Relaxed surfaces of VPt2 (Immm)

Miller indices refer to the conventional cell with roughly a = 2.7 Å, b = 3.8 Å, c = 8.3 Å. A slab's termination, or an adsorbate's site, needn't be the most stable one. Unless it was free, the lattice is the bulk crystal's, which may come from another functional.

A (110) slab (12 Pt and 6 V atoms), relaxed in r2SCAN:
18
Lattice="4.6911 0 0 -2.3456 4.1814 0 0 0 25.6839" pbc="T T F"
V 4.599 0 7.333
Pt 2.255 1.353 7.299
Pt -0.091 2.829 7.299
V 1.601 0 9.475
Pt -0.734 1.35 9.509
Pt 1.612 2.831 9.509
V 3.181 0 11.711
Pt 0.834 1.35 11.736
Pt -1.512 2.831 11.736
Pt 2.384 1.35 13.948
Pt 0.038 2.831 13.948
V 0.036 0 13.973
V 1.617 0 16.208
Pt -0.74 1.35 16.175
Pt 1.606 2.831 16.175
V 3.309 0 18.351
Pt 0.962 1.353 18.385
Pt -1.383 2.829 18.385

A (013) slab (20 Pt and 10 V atoms), relaxed in r2SCAN:
30
Lattice="5.4595 0 0 -1.3821 7.0975 0 0 0 23.637" pbc="T T F"
Pt -0.003 3.262 7.226
Pt 2.726 3.262 7.226
Pt 1.367 5.684 7.313
Pt 4.097 5.684 7.313
V 1.375 0.955 7.471
V 4.105 0.955 7.471
V 0.003 4.926 9.499
V 2.733 4.926 9.499
Pt 0.01 0.155 9.605
Pt 2.739 0.155 9.605
Pt 1.369 2.597 9.579
Pt 4.099 2.597 9.579
Pt 1.374 4.19 11.727
Pt 4.104 4.19 11.727
V 0.012 1.837 11.819
V 2.741 1.837 11.819
Pt -0.003 6.582 11.91
Pt 2.726 6.582 11.91
Pt 0.013 3.52 14.032
Pt 2.743 3.52 14.032
Pt 1.384 1.078 14.058
Pt 4.114 1.078 14.058
V 1.368 5.846 14.139
V 4.097 5.846 14.139
V 1.378 2.72 16.166
V 4.107 2.72 16.166
Pt 0.004 5.089 16.324
Pt 2.733 5.089 16.324
Pt 0.026 0.413 16.411
Pt 2.756 0.413 16.411

A (001) slab (12 Pt and 6 V atoms), relaxed in r2SCAN:
18
Lattice="4.7045 0 0 -1.5233 4.4369 0 0 0 25.6272" pbc="T T F"
Pt 0 0 7.283
Pt 1.591 2.218 7.283
V 2.352 0 8.642
V -0.762 2.218 8.642
Pt 0 0 10.001
Pt 1.591 2.218 10.001
Pt 2.352 0 11.475
Pt -0.762 2.218 11.475
V 0 0 12.814
V 1.591 2.218 12.814
Pt 2.352 0 14.152
Pt -0.762 2.218 14.152
Pt 0 0 15.626
Pt 1.591 2.218 15.626
V 2.352 0 16.985
V -0.762 2.218 16.985
Pt 0 0 18.344
Pt 1.591 2.218 18.344

A (015) slab (28 Pt and 14 V atoms), relaxed in r2SCAN:
42
Lattice="5.4595 0 0 1.3361 10.4329 0 0 0 24.6994" pbc="T T F"
Pt 2.729 1.139 7.337
Pt 5.458 1.139 7.337
V 1.365 3.38 7.931
V 4.095 3.38 7.931
Pt 2.716 5.7 8.144
Pt 5.446 5.7 8.144
Pt 1.359 8.053 8.742
Pt 4.088 8.053 8.742
V 2.706 10.369 9.311
V 5.436 10.369 9.311
Pt 2.728 2.202 9.89
Pt 5.458 2.202 9.89
Pt 1.359 4.598 10.322
Pt 4.089 4.598 10.322
V 2.721 6.883 10.728
V 5.451 6.883 10.728
Pt 1.346 9.133 11.271
Pt 4.076 9.133 11.271
Pt 1.368 1.008 11.956
Pt 4.098 1.008 11.956
V 2.73 3.352 12.35
V 5.459 3.352 12.35
Pt 1.361 5.696 12.743
Pt 4.091 5.696 12.743
Pt 2.72 8.004 13.428
Pt 5.45 8.004 13.428
V 1.344 10.253 13.971
V 4.074 10.253 13.971
Pt 1.37 2.105 14.377
Pt 4.1 2.105 14.377
Pt 2.731 4.501 14.81
Pt 5.461 4.501 14.81
V 1.359 6.767 15.388
V 4.089 6.767 15.388
Pt 2.707 9.083 15.957
Pt 5.437 9.083 15.957
Pt 2.744 1.003 16.556
Pt 5.473 1.003 16.556
V 1.365 3.323 16.768
V 4.095 3.323 16.768
Pt 2.731 5.565 17.362
Pt 5.461 5.565 17.362
